Relaxed structures from a DFT study of these cases:
- an O vacancy with 2 N in place of 2 O beside it near the interface of amorphous HfO2 on amorphous InGaZn4O7
- an O vacancy near the interface of amorphous HfO2 on amorphous InGaZn4O7

They can include metastable forms and reference structures, such as a clean host or a free molecule. Learned potentials proposed many of the starting structures, and made any amorphous part.

A periodic cell (Ga11Hf40In11N2O154Zn44), relaxed in r2SCAN:
262
Lattice="11 0 0 0 11 0 0 0 26.5684" pbc="T T T"
O 4.361 8.584 0.105
O 10.912 7.097 0.552
O 2.919 6.433 0.661
In 1.46 2.495 0.849
O 6.727 8.939 0.93
O 9.687 9.474 0.885
Zn 7.316 7.087 1.139
Zn 0.109 10.777 1.072
O 6.157 5.523 1.325
O 1.864 9.961 1.327
Zn 5.871 1.767 1.458
O 1.232 4.45 1.48
Zn 2.85 8.345 1.459
O 5.153 10.953 1.507
In 7.951 10.475 1.603
O 10.84 1.553 2.023
Zn 4.407 5.983 1.983
Zn 3.302 0.034 2.13
Zn 10.139 7.896 2.197
O 7.782 1.421 2.283
O 2.612 1.832 2.468
Zn 5.506 9.114 2.548
O 5.365 3.228 2.573
O 8.874 4.102 2.673
Zn 6.898 4.34 2.722
Ga 9.276 2.339 2.779
O 8.398 7.234 2.789
O 4.198 7.77 2.862
Zn 1.445 5.141 3.236
O 3.431 5.378 3.596
O 0.096 6.492 3.636
O 7.023 9.934 3.588
Zn 0.966 1.819 3.722
In 3.722 3.181 3.761
O 10.258 9.156 3.903
O 3.971 10.546 3.976
In 9.021 5.689 4.129
Zn 5.76 0.206 4.41
O 1.704 3.494 4.442
O 9.943 1.851 4.508
O 2.179 8.338 4.546
Zn 8.197 8.701 4.51
O 7.071 4.852 4.635
Ga 3.58 6.989 4.632
Zn 10.145 10.92 4.719
Ga 0.399 7.931 4.764
O 5.021 2.033 5.042
O 1.27 0.276 5.081
Ga 2.738 10.005 5.168
Zn 6.371 3.331 5.517
O 8.285 7.174 5.672
O 5.053 7.348 5.676
O 10.044 4.919 5.842
Zn 1.036 4.65 5.942
Zn 9.556 3.031 6.122
Zn 6.52 6.114 6.121
O 8.863 10.35 6.066
O 2.384 6.066 6.19
O 5.987 10.806 6.39
Ga 1.19 1.314 6.65
O 0.105 7.915 6.571
O 7.766 2.378 6.73
Zn 4.689 1.291 6.8
Zn 5.323 8.922 6.79
Ga 7.671 0.463 6.934
O 0.457 2.956 6.933
O 5.341 4.442 6.897
O 3.291 9.459 6.877
In 9.475 6.532 7.324
Zn 10.18 9.539 7.33
O 2.861 1.085 7.391
Zn 3.695 5.261 7.431
Zn 1.995 7.654 7.55
O 0.091 0.253 7.685
O 7.628 5.486 7.927
O 6.304 8.293 8.359
O 5.235 1.991 8.543
In 6.582 3.636 8.478
Ga 2.703 10.438 8.488
O 7.709 0.244 8.742
O 10.753 5.557 8.666
O 3.509 6.861 8.712
O 9.37 8.383 8.706
Zn 0.588 3.798 8.776
O 2.578 4.101 8.871
O 1.477 9.091 8.854
Zn 3.335 2.35 9.244
Ga 0.249 0.863 9.431
In 6.801 6.455 9.591
Zn 4.596 8.29 9.577
O 4.221 10.231 9.631
Zn 5.793 0.529 9.668
O 2.054 0.792 9.829
O 10.519 2.474 9.77
In 7.71 9.337 9.804
O 5.401 4.888 10.038
In 10.884 8.89 10.248
Zn 8.397 1.374 10.42
In 3.328 5.534 10.361
O 10.112 10.848 10.407
O 7.398 3.089 10.473
Ga 10.394 5.792 10.451
O 8.482 6.097 10.822
O 6.232 8.042 10.857
O 0.575 7.126 10.994
O 7.002 0.008 11.115
O 4.099 2.071 11.098
Zn 5.616 3.355 11.428
O 8.965 8.843 11.508
In 3.349 0.01 11.569
O 3.766 7.296 11.573
Zn 8.583 4.231 11.678
N 10.551 4.463 11.722
Zn 10.779 2.598 11.808
O 1.616 9.853 11.987
O 2.57 4.682 12.061
Zn 2.032 7.961 12.088
Zn 2.712 2.754 12.341
Zn 9.405 10.564 12.266
O 9.146 1.491 12.498
Zn 8.43 7.271 12.521
Ga 5.233 8.008 12.466
O 4.78 9.79 12.613
Zn 6.439 10.792 12.947
O 1.082 1.778 12.987
Zn 0.188 5.6 13.126
O 5.172 4.031 13.239
O 6.512 7.085 13.444
O 3.685 0.925 13.589
O 8.162 4.032 13.642
O 6.455 1.641 13.665
Zn 3.432 5.086 13.735
Zn 1.096 10.84 13.666
O 1.502 7.145 13.757
Ga 8.184 2.208 13.934
Zn 6.529 5.141 13.932
N 9.587 6.588 13.906
O 10.22 9.928 13.962
O 2.967 3.241 14.378
Zn 10.74 8.025 14.354
O 7.084 9.68 14.455
Zn 4.119 10.258 14.598
Hf 4.806 2.293 14.651
O 10.789 4.008 14.829
O 4.482 8.247 14.781
Hf 1.166 2.648 14.974
O 2.175 9.837 14.999
Hf 9.239 5.206 15.35
Hf 2.574 7.762 15.412
Hf 8.824 10.186 15.371
O 8.646 1.245 15.506
O 3.085 5.794 15.517
O 7.21 5.865 15.648
Hf 6.483 7.831 15.554
O 0.718 0.901 15.692
O 4.97 0.731 16.038
O 5.058 3.765 16.124
O 0.637 7.993 16.185
O 8.428 8.286 16.176
O 8.122 3.708 16.345
O 1.881 3.29 16.817
O 10.155 9.955 16.803
Hf 1.253 10.291 16.901
O 5.342 6.56 17.057
O 5.849 9.099 17.063
Hf 3.39 4.644 17.164
O 9.792 5.952 17.173
O 2.871 8.777 17.242
Hf 6.58 4.734 17.41
Hf 8.754 2.138 17.451
Hf 10.115 7.931 17.509
Hf 5.731 0.029 17.715
O 7.72 0.296 18.087
O 2.073 0.676 18.063
O 10.343 0.987 18.244
O 10.212 3.468 18.218
Hf 4.413 7.902 18.219
O 2.963 6.237 18.4
Hf 0.977 2.268 18.471
O 7.263 2.938 18.516
O 4.883 4.287 18.572
O 0.352 9.347 18.712
O 7.656 5.882 18.798
O 8.752 8.645 18.92
O 4.662 9.898 19.014
O 2.306 3.812 19.227
Hf 9.547 5.155 19.234
O 5.176 1.489 19.279
O 0.208 6.772 19.285
Hf 9.466 10.553 19.415
O 5.58 7.443 19.866
Hf 4.137 3.27 20.128
Hf 1.799 5.67 20.114
Hf 7.634 7.666 20.279
O 8.927 1.196 20.507
O 0.669 1.989 20.49
Hf 7.135 2.14 20.464
O 8.595 3.762 20.547
Hf 1.087 8.813 20.462
O 2.39 10.344 20.628
Hf 4.358 10.984 20.622
O 2.709 7.561 20.694
O 10.944 4.645 20.753
O 8.977 6.431 20.975
O 10.83 10.374 21.023
O 3.356 1.678 21.235
O 5.816 3.505 21.188
O 3.508 4.968 21.241
O 8.329 9.543 21.238
O 6.249 0.453 21.346
Hf 10.042 2.742 21.498
Hf 4.675 7.386 21.716
Hf 1.569 0.757 21.882
O 4.707 9.458 21.937
O 10.934 7.973 22.059
O 6.711 7.968 22.157
O 1.356 5.901 22.347
Hf 10.168 5.866 22.514
O 7.731 2.481 22.631
O 5.722 5.897 22.672
Hf 6.643 9.998 22.691
Hf 9.898 9.847 22.845
O 10.769 1.148 22.898
O 1.663 3.158 22.909
O 1.54 9.707 23.017
Hf 6.505 4.092 23.051
O 10.244 3.894 23.181
Hf 2.862 4.603 23.172
O 3.542 7.297 23.396
O 8.243 5.464 23.492
Hf 1.508 7.679 23.478
O 8.291 10.887 23.534
O 4.573 3.487 23.667
O 2.311 0.954 23.826
O 8.815 8.263 23.773
Hf 7.087 7.084 24.126
O 5.703 0.603 24.205
Hf 0.471 2.427 24.498
O 10.906 6.709 24.473
O 6.075 8.893 24.497
Hf 7.704 1.463 24.66
O 10.73 9.691 24.769
Hf 4.039 1.859 24.869
Zn 9.106 4.112 24.919
O 2.396 5.656 24.853
O 7.157 3.538 25
O 9.5 2.068 25.099
Hf 1.806 10.397 25.071
O 5.575 6.08 25.264
O 2.087 8.37 25.302
Hf 3.87 7.107 25.489
O 2.356 2.913 25.56
O 10.946 4.092 25.717
Hf 9.82 8.101 25.661
O 3.651 0.006 25.767
O 8.153 7.017 25.926
O 0.774 0.881 26.059
Hf 5.537 10.148 26.072
O 7.278 0.328 26.296
Zn 5.881 4.369 26.307
O 5.081 2.57 26.391
Hf 1.05 5.621 26.425

A periodic cell (Ga11Hf40In11N2O154Zn44, charge +2), relaxed in r2SCAN:
262
Lattice="11 0 0 0 11 0 0 0 26.5684" pbc="T T T"
O 4.373 8.542 0.187
O 10.921 7.08 0.527
O 2.933 6.428 0.672
O 9.706 9.467 0.829
In 1.397 2.481 0.874
O 6.726 8.957 0.992
Zn 7.319 7.101 1.132
Zn 0.146 10.75 1.081
O 6.155 5.537 1.296
Zn 5.852 1.792 1.492
O 1.224 4.451 1.512
Zn 2.843 8.33 1.491
O 1.861 9.941 1.467
O 5.123 10.976 1.529
In 7.986 10.498 1.577
O 10.814 1.539 2.048
Zn 4.418 6.003 2.007
Zn 3.28 0.058 2.204
O 7.789 1.456 2.218
Zn 10.16 7.91 2.178
O 2.568 1.859 2.515
O 5.347 3.267 2.589
Zn 5.516 9.151 2.605
O 8.864 4.146 2.699
Zn 6.889 4.382 2.718
Ga 9.26 2.379 2.781
O 8.409 7.279 2.785
O 4.209 7.802 2.91
Zn 1.433 5.198 3.247
O 3.415 5.433 3.626
O 7.024 10.015 3.609
O 0.095 6.574 3.657
Zn 0.936 1.872 3.771
In 3.689 3.23 3.769
O 10.224 9.239 3.91
In 9.019 5.748 4.147
O 3.951 10.625 4.052
Zn 5.75 0.267 4.455
O 9.913 1.945 4.534
O 1.673 3.554 4.486
Zn 8.198 8.738 4.453
O 7.056 4.939 4.629
Ga 3.558 7.075 4.639
O 2.158 8.439 4.596
Zn 10.107 0 4.741
Ga 0.371 8.028 4.788
O 5.002 2.11 5.067
O 1.208 0.376 5.215
Ga 2.687 10.113 5.224
Zn 6.335 3.427 5.504
O 8.27 7.266 5.679
O 5.004 7.43 5.743
Zn 1.022 4.741 5.949
O 10.03 5.046 5.904
Zn 9.532 3.148 6.141
Zn 6.513 6.214 6.098
O 2.343 6.175 6.202
O 8.899 10.495 6.158
O 5.969 10.911 6.442
O 0.088 8.055 6.61
Zn 4.651 1.401 6.825
Ga 1.115 1.454 6.767
O 7.739 2.502 6.773
Zn 5.279 9.032 6.811
O 5.33 4.538 6.898
O 3.237 9.588 6.943
Ga 7.663 0.576 6.975
O 0.408 3.118 7.044
Zn 3.714 5.42 7.371
In 9.453 6.679 7.363
Zn 10.219 9.727 7.425
O 2.82 1.236 7.461
Zn 2.002 7.821 7.526
O 0.019 0.512 7.916
O 7.582 5.625 7.936
O 6.242 8.453 8.428
In 6.596 3.731 8.45
Ga 2.617 10.602 8.539
O 5.197 2.125 8.574
O 3.523 7.016 8.675
O 7.658 0.358 8.783
Zn 0.583 4.079 8.823
O 9.377 8.522 8.756
O 2.565 4.266 8.886
O 10.534 5.693 8.906
O 1.426 9.225 8.891
Zn 3.288 2.485 9.242
In 6.661 6.602 9.538
Zn 5.753 0.596 9.601
Zn 4.535 8.458 9.624
Ga 0.19 1.219 9.665
O 4.143 10.372 9.68
In 7.708 9.449 9.829
O 2.001 0.937 9.902
O 5.367 4.983 10.054
O 10.735 2.919 10.176
In 3.349 5.676 10.298
In 10.892 9.129 10.309
O 10.014 0.121 10.515
O 7.366 3.171 10.499
Zn 8.268 1.411 10.606
Ga 10.104 6.163 10.62
O 8.234 6.202 10.869
O 6.251 8.159 10.947
O 6.881 0.07 11.116
O 3.994 2.217 11.13
O 0.575 7.272 11.052
Zn 5.545 3.401 11.365
O 3.726 7.451 11.49
O 9.029 8.921 11.477
In 3.288 0.157 11.585
Zn 8.258 4.428 11.765
O 1.495 10.056 12.02
O 2.556 4.833 12.062
Zn 2.092 8.254 12.094
Zn 10.453 3.045 12.159
N 10.173 5.192 12.349
Zn 2.604 2.845 12.355
Zn 9.431 10.64 12.385
Ga 5.189 8.083 12.484
O 9.05 1.596 12.626
Zn 0.979 5.784 12.608
Zn 8.171 7.526 12.605
O 4.643 9.849 12.686
Zn 6.398 10.744 12.933
O 0.924 2.113 12.966
O 5.054 3.944 13.205
N 9.581 6.19 13.447
O 6.258 6.94 13.505
O 3.433 0.982 13.606
O 6.341 1.548 13.734
O 7.971 4.004 13.687
O 1.633 7.27 13.707
Zn 3.501 5.095 13.791
Zn 0.963 10.785 13.805
O 7.35 9.297 13.856
O 10.191 9.764 13.959
Ga 8.046 2.181 14.09
Zn 6.331 5.032 14.056
Zn 10.65 7.775 14.199
O 2.856 3.342 14.475
Hf 4.671 2.255 14.631
Zn 3.985 10.326 14.644
O 4.478 8.388 14.914
Hf 1.014 2.666 14.974
O 10.508 3.873 15.006
O 2.101 9.802 15.131
Hf 9.075 5.235 15.341
Hf 8.633 9.932 15.35
O 3.195 5.829 15.541
Hf 2.546 7.776 15.532
Hf 6.371 7.768 15.543
O 0.605 0.848 15.563
O 8.49 1.038 15.554
O 7.016 5.758 15.75
O 8.687 7.765 15.7
O 4.842 0.708 16.012
O 5.038 3.704 16.095
O 0.558 7.689 16.06
O 8.107 3.598 16.283
O 6.792 9.605 16.455
O 10.034 9.756 16.719
O 1.756 3.239 16.841
Hf 1.098 10.343 16.952
Hf 3.321 4.48 17.069
O 5.303 7.048 17.139
O 9.711 5.774 17.252
Hf 8.823 2.038 17.415
O 2.667 8.707 17.4
Hf 6.592 4.565 17.488
Hf 10.133 7.754 17.459
Hf 5.878 0.035 17.57
O 2.092 0.664 17.996
O 10.438 0.822 18.12
O 10.193 3.327 18.289
O 2.847 6.04 18.293
O 7.771 0.397 18.361
Hf 0.97 2.209 18.527
O 7.309 2.896 18.479
O 4.836 4.245 18.516
Hf 4.065 7.716 18.493
O 8.614 8.498 18.701
O 0.223 9.271 18.68
O 4.867 9.761 18.698
O 7.578 5.744 18.84
O 5.189 1.427 19.152
O 2.322 3.682 19.265
Hf 9.481 5.032 19.284
O 0.277 6.762 19.309
Hf 9.44 10.396 19.381
O 5.587 7.386 19.883
Hf 4.178 3.165 20.118
Hf 1.797 5.52 20.127
Hf 7.64 7.618 20.241
Hf 7.204 1.965 20.398
O 2.845 7.481 20.444
Hf 1.075 8.654 20.369
O 2.425 10.188 20.412
Hf 4.362 10.861 20.375
O 0.717 1.891 20.517
O 9.028 1.076 20.55
O 8.597 3.64 20.564
O 10.96 4.566 20.733
O 8.99 6.363 20.956
O 8.559 9.361 21.029
O 10.944 10.285 21.005
O 3.4 1.505 21.14
O 5.872 3.353 21.143
O 6.232 0.31 21.222
O 3.57 4.915 21.186
Hf 10.085 2.627 21.517
Hf 4.735 7.348 21.719
Hf 1.619 0.549 21.825
O 4.604 9.43 21.843
O 10.979 7.932 22.047
O 6.708 8.068 22.164
O 1.406 5.913 22.282
Hf 10.19 5.82 22.522
O 7.754 2.35 22.614
O 5.837 5.859 22.598
Hf 9.823 9.753 22.731
Hf 6.341 10.079 22.834
O 10.845 1.085 22.871
O 1.771 3.256 22.989
Hf 6.577 4.01 23
O 1.767 9.642 22.956
O 10.289 3.838 23.167
Hf 2.986 4.68 23.17
O 3.535 7.162 23.342
O 8.198 10.755 23.43
O 8.281 5.402 23.499
Hf 1.511 7.661 23.498
O 4.642 3.468 23.656
O 8.86 8.149 23.713
O 2.311 0.962 23.781
Hf 7.108 7.054 24.072
O 5.67 0.541 24.157
Hf 0.563 2.392 24.458
O 10.931 6.635 24.468
O 5.925 8.799 24.536
Hf 7.776 1.396 24.619
O 10.815 9.562 24.611
Hf 4.03 1.879 24.888
Zn 9.161 4.032 24.915
O 2.431 5.636 24.887
O 9.559 1.976 25.036
O 7.208 3.458 24.957
Hf 1.841 10.382 25.005
O 5.585 6.026 25.208
O 2.168 8.367 25.288
Hf 3.911 7.103 25.498
O 2.389 2.849 25.631
Hf 9.839 8.07 25.628
O 10.987 4.014 25.739
O 3.658 10.988 25.746
O 8.131 7.063 25.904
O 0.799 0.815 26.042
O 7.289 0.25 26.233
Hf 5.511 10.111 26.153
Zn 5.923 4.353 26.267
O 5.137 2.545 26.374
Hf 1.071 5.589 26.436

A periodic cell (Ga11Hf40In11N2O154Zn44, charge +2), relaxed in r2SCAN:
262
Lattice="11 0 0 0 11 0 0 0 26.5684" pbc="T T T"
O 4.366 8.555 0.2
O 10.921 7.085 0.529
O 2.932 6.436 0.679
O 9.705 9.475 0.825
In 1.398 2.476 0.883
O 6.727 8.964 0.988
Zn 7.321 7.106 1.139
Zn 0.154 10.747 1.089
O 6.155 5.543 1.303
Zn 5.849 1.8 1.491
O 1.231 4.448 1.518
Zn 2.841 8.334 1.506
O 1.855 9.939 1.52
O 5.121 10.982 1.545
In 7.987 10.505 1.577
Zn 4.416 6.005 2.012
O 10.815 1.538 2.056
Zn 3.281 0.057 2.229
O 7.785 1.456 2.235
Zn 10.16 7.914 2.179
O 2.567 1.86 2.53
O 5.344 3.276 2.589
Zn 5.528 9.144 2.606
O 8.868 4.143 2.707
Zn 6.893 4.383 2.721
Ga 9.262 2.376 2.791
O 8.412 7.28 2.788
O 4.22 7.802 2.917
Zn 1.431 5.192 3.255
O 3.413 5.439 3.642
O 7.032 10.011 3.612
O 0.098 6.565 3.656
Zn 0.939 1.875 3.786
In 3.689 3.236 3.773
O 10.24 9.23 3.901
O 3.957 10.622 4.075
In 9.021 5.75 4.15
Zn 5.762 0.283 4.427
O 9.924 1.937 4.542
O 1.678 3.559 4.502
Zn 8.216 8.75 4.48
O 7.059 4.934 4.632
Ga 3.578 7.075 4.646
O 2.169 8.421 4.61
Zn 10.134 10.988 4.742
Ga 0.378 8.016 4.783
O 5.004 2.112 5.061
O 1.212 0.363 5.232
Ga 2.692 10.097 5.239
Zn 6.338 3.424 5.509
O 8.277 7.256 5.685
O 5.026 7.428 5.74
O 10.043 5.042 5.904
Zn 1.033 4.741 5.974
Zn 9.543 3.149 6.145
Zn 6.524 6.2 6.11
O 8.921 10.455 6.145
O 2.365 6.168 6.269
O 5.992 10.916 6.42
O 0.094 8.027 6.6
Zn 5.346 9.05 6.727
Ga 1.103 1.443 6.786
Zn 4.637 1.381 6.803
O 7.751 2.49 6.76
O 5.338 4.543 6.91
Ga 7.699 0.563 6.95
O 3.26 9.563 6.951
O 0.413 3.112 7.058
Zn 3.694 5.348 7.435
In 9.467 6.664 7.37
Zn 10.254 9.698 7.444
O 2.813 1.216 7.469
Zn 2.001 7.791 7.544
O 10.996 0.503 7.927
O 7.603 5.587 7.934
O 6.337 8.429 8.344
In 6.609 3.696 8.448
O 5.196 2.108 8.54
Ga 2.602 10.579 8.53
O 7.704 0.336 8.753
O 3.524 7.018 8.813
O 9.418 8.483 8.758
Zn 0.598 4.036 8.857
O 2.588 4.246 8.878
O 10.54 5.65 8.914
O 1.394 9.21 8.858
Zn 3.293 2.457 9.25
Zn 4.624 8.505 9.424
Zn 5.772 0.585 9.536
In 6.659 6.548 9.523
O 4.145 10.363 9.643
Ga 0.159 1.151 9.696
In 7.743 9.411 9.778
O 1.984 0.895 9.914
O 5.367 4.93 10.04
O 10.74 2.864 10.197
In 3.364 5.62 10.372
In 10.938 9.095 10.382
O 7.368 3.119 10.494
O 10.003 0.042 10.575
Zn 8.275 1.355 10.621
Ga 10.115 6.125 10.624
O 6.041 8.092 10.844
O 8.219 6.147 10.866
O 6.847 0.008 11.037
O 4.011 2.172 11.121
O 0.612 7.214 11.072
Zn 5.556 3.365 11.386
O 9.002 8.785 11.436
In 3.282 0.109 11.56
Zn 8.283 4.347 11.758
O 2.384 4.667 11.957
O 1.554 9.915 11.978
O 3.735 6.966 12.118
Zn 10.474 2.935 12.177
Zn 2.156 8.132 12.189
N 10.146 5.131 12.349
Zn 2.583 2.754 12.36
Ga 5.208 8.033 12.502
Zn 9.179 10.487 12.469
O 9.021 1.572 12.609
Zn 0.94 5.722 12.649
Zn 8.241 7.394 12.578
O 4.603 9.777 12.679
Zn 6.233 10.884 12.843
O 0.919 1.935 13.002
O 5.051 4.077 13.17
N 9.588 6.136 13.462
O 3.472 0.98 13.574
O 6.286 1.676 13.623
Zn 3.477 5.249 13.606
O 6.455 7.13 13.561
O 7.96 3.997 13.707
O 7.585 9.815 13.655
Zn 0.94 10.798 13.74
O 1.519 7.205 13.783
Zn 6.363 5.119 14.016
O 10.252 9.746 13.991
Ga 8.02 2.163 14.059
Zn 10.617 7.795 14.216
O 2.846 3.388 14.391
Hf 4.655 2.339 14.601
Zn 3.999 10.347 14.661
Hf 1.046 2.643 14.981
O 10.524 3.826 14.998
O 4.509 8.395 14.999
O 2.124 9.811 15.079
Hf 9.091 5.183 15.34
Hf 8.621 9.995 15.362
O 3.206 5.849 15.486
Hf 2.541 7.785 15.528
O 0.613 0.853 15.617
O 8.448 1.107 15.578
O 7.035 5.763 15.742
Hf 6.349 7.744 15.676
O 8.632 7.862 15.687
O 4.859 0.771 15.979
O 5.048 3.739 16.077
O 0.567 7.845 16.125
O 8.11 3.639 16.333
O 6.763 9.637 16.399
O 1.824 3.218 16.826
O 10.007 9.84 16.777
Hf 1.091 10.305 16.915
Hf 3.338 4.523 17.021
O 9.724 5.822 17.207
O 5.326 6.928 17.216
Hf 8.809 2.07 17.44
O 2.706 8.708 17.388
Hf 6.584 4.607 17.5
Hf 10.089 7.801 17.456
Hf 5.855 0.081 17.562
O 2.062 0.624 18.005
O 10.4 0.874 18.18
O 10.219 3.374 18.267
O 2.821 6.048 18.278
O 7.746 0.409 18.357
Hf 0.977 2.199 18.516
O 7.284 2.914 18.496
O 4.816 4.255 18.507
Hf 4.043 7.708 18.52
O 8.576 8.524 18.7
O 0.21 9.265 18.694
O 4.873 9.77 18.681
O 7.607 5.772 18.833
O 5.162 1.435 19.133
O 2.296 3.686 19.287
Hf 9.51 5.061 19.272
O 0.239 6.742 19.308
Hf 9.429 10.419 19.372
O 5.585 7.402 19.894
Hf 4.162 3.182 20.109
Hf 1.784 5.52 20.126
Hf 7.639 7.634 20.258
Hf 7.197 1.987 20.409
O 2.846 7.491 20.419
Hf 1.062 8.669 20.381
O 2.42 10.189 20.415
Hf 4.353 10.869 20.363
O 0.71 1.898 20.514
O 9.008 1.08 20.572
O 8.608 3.653 20.553
O 10.956 4.575 20.751
O 8.983 6.372 20.968
O 8.561 9.368 21.035
O 10.941 10.301 21.009
O 3.392 1.512 21.129
O 5.856 3.37 21.145
O 6.215 0.327 21.219
O 3.562 4.932 21.183
Hf 10.081 2.636 21.514
Hf 4.731 7.366 21.729
Hf 1.614 0.561 21.82
O 4.595 9.445 21.842
O 10.965 7.947 22.055
O 6.7 8.088 22.175
O 1.401 5.936 22.279
Hf 10.185 5.823 22.523
O 7.739 2.371 22.616
O 5.83 5.877 22.605
Hf 9.812 9.772 22.732
Hf 6.325 10.101 22.838
O 10.843 1.094 22.876
O 1.764 3.28 23
Hf 6.565 4.027 23.005
O 1.769 9.651 22.951
O 10.279 3.842 23.172
Hf 2.982 4.703 23.17
O 3.523 7.174 23.343
O 8.184 10.774 23.43
O 8.273 5.418 23.505
Hf 1.495 7.675 23.507
O 4.632 3.487 23.663
O 8.844 8.176 23.729
O 2.311 0.978 23.776
Hf 7.103 7.07 24.082
O 5.659 0.559 24.161
Hf 0.555 2.406 24.461
O 10.919 6.644 24.469
O 5.907 8.815 24.542
Hf 7.766 1.413 24.624
O 10.82 9.563 24.606
Hf 4.02 1.894 24.892
Zn 9.152 4.047 24.919
O 2.423 5.651 24.893
O 9.551 1.985 25.04
O 7.199 3.473 24.961
Hf 1.838 10.397 24.992
O 5.577 6.041 25.215
O 2.169 8.386 25.292
Hf 3.903 7.119 25.504
O 2.378 2.858 25.639
Hf 9.834 8.079 25.631
O 10.976 4.026 25.743
O 3.649 0.002 25.754
O 8.129 7.068 25.91
O 0.796 0.816 26.045
O 7.277 0.268 26.24
Hf 5.501 10.123 26.161
Zn 5.916 4.366 26.271
O 5.13 2.558 26.379
Hf 1.068 5.59 26.445
